Relaxed structures: Fm-3m Pt(100) on P4mm BaTiO3(100)

2 cells of Pt(100) on 1 of BaTiO3(100), with [010] along [010]; the film is strained by +2.6% and +1.0% in the plane and −3.0% along its normal. The learned potential PET-MAD placed the film on the substrate, for up to three pairs of terminations. DFT then relaxed up to 6 Å on each side of the interface, with the rest of the substrate held and the rest of the film rigid, and the same atoms of each slab alone.

The slab of P4mm BaTiO3(100) alone (5 Ba, 15 O and 5 Ti atoms), relaxed in r2SCAN+rVV10:
25
Lattice="3.9762 0 0 0 4.0379 0 0 0 32" pbc="T T F"
Ba 0.01 0.02 7.116
O 1.981 1.968 7.071
O 3.968 1.98 8.982
Ti 2.004 2.074 8.964
O 1.986 3.969 8.974
Ba 0.004 0.014 11.021
O 1.986 1.972 11.011
O 0 1.974 12.982
Ti 1.988 2.087 12.982
O 1.988 3.953 12.982
Ba 0 0.013 14.97
O 1.988 1.974 14.97
O 0 1.974 16.958
Ti 1.988 2.087 16.958
O 1.988 3.953 16.958
Ba 0 0.013 18.946
O 1.988 1.974 18.946
O 0.043 1.969 20.93
Ti 1.925 2.1 20.914
O 2.004 3.94 20.928
O 2.011 1.967 22.923
Ba 3.961 0.005 23.005
Ti 1.917 2.095 24.798
O 0.091 1.929 24.92
O 2.034 3.888 24.9

The strained slab of Fm-3m Pt(100) alone (12 Pt atoms), relaxed in r2SCAN+rVV10:
12
Lattice="3.9762 0 0 0 4.0379 0 0 0 23.04" pbc="T T F"
Pt 0.02 1.955 6.871
Pt 2.008 3.974 6.871
Pt 2.007 1.955 8.703
Pt 0.019 3.974 8.703
Pt 0.019 1.954 10.578
Pt 2.007 3.974 10.578
Pt 2.007 1.954 12.47
Pt 0.019 3.973 12.47
Pt 0.021 1.954 14.372
Pt 2.009 3.973 14.372
Pt 2.01 1.954 16.227
Pt 0.022 3.974 16.227

The interface (5 Ba, 15 O, 12 Pt and 5 Ti atoms), relaxed in r2SCAN+rVV10:
37
Lattice="3.9762 0 0 0 4.0379 0 0 0 44.8" pbc="T T F"
O 0.096 1.929 7.21
O 2.035 3.887 7.232
Ti 1.912 2.096 7.342
Ba 3.957 0.009 9.143
O 2.011 1.966 9.222
O 0.048 1.962 11.21
Ti 1.919 2.101 11.227
O 2.007 3.935 11.212
Ba 0 0.013 13.195
O 1.988 1.974 13.195
O 0 1.974 15.183
Ti 1.988 2.087 15.183
O 1.988 3.953 15.183
Ba 0 0.013 17.172
O 1.988 1.974 17.172
O 0 1.974 19.16
Ti 1.988 2.087 19.16
O 1.988 3.953 19.16
O 1.982 1.973 21.102
Ba 0.005 0.006 21.152
O 3.962 1.984 23.145
Ti 2.02 2.071 23.209
O 1.983 3.973 23.158
Ba 0.013 0.017 25.121
O 1.98 1.974 25.056
Pt 1.99 0.111 28.203
Pt 0.001 2.131 28.199
Pt 0.001 0.113 30.05
Pt 1.989 2.133 30.041
Pt 1.988 0.115 31.921
Pt 0 2.133 31.92
Pt 0 0.114 33.809
Pt 1.988 2.133 33.809
Pt 1.99 0.113 35.711
Pt 0.002 2.132 35.711
Pt 0.003 0.114 37.566
Pt 1.991 2.133 37.566
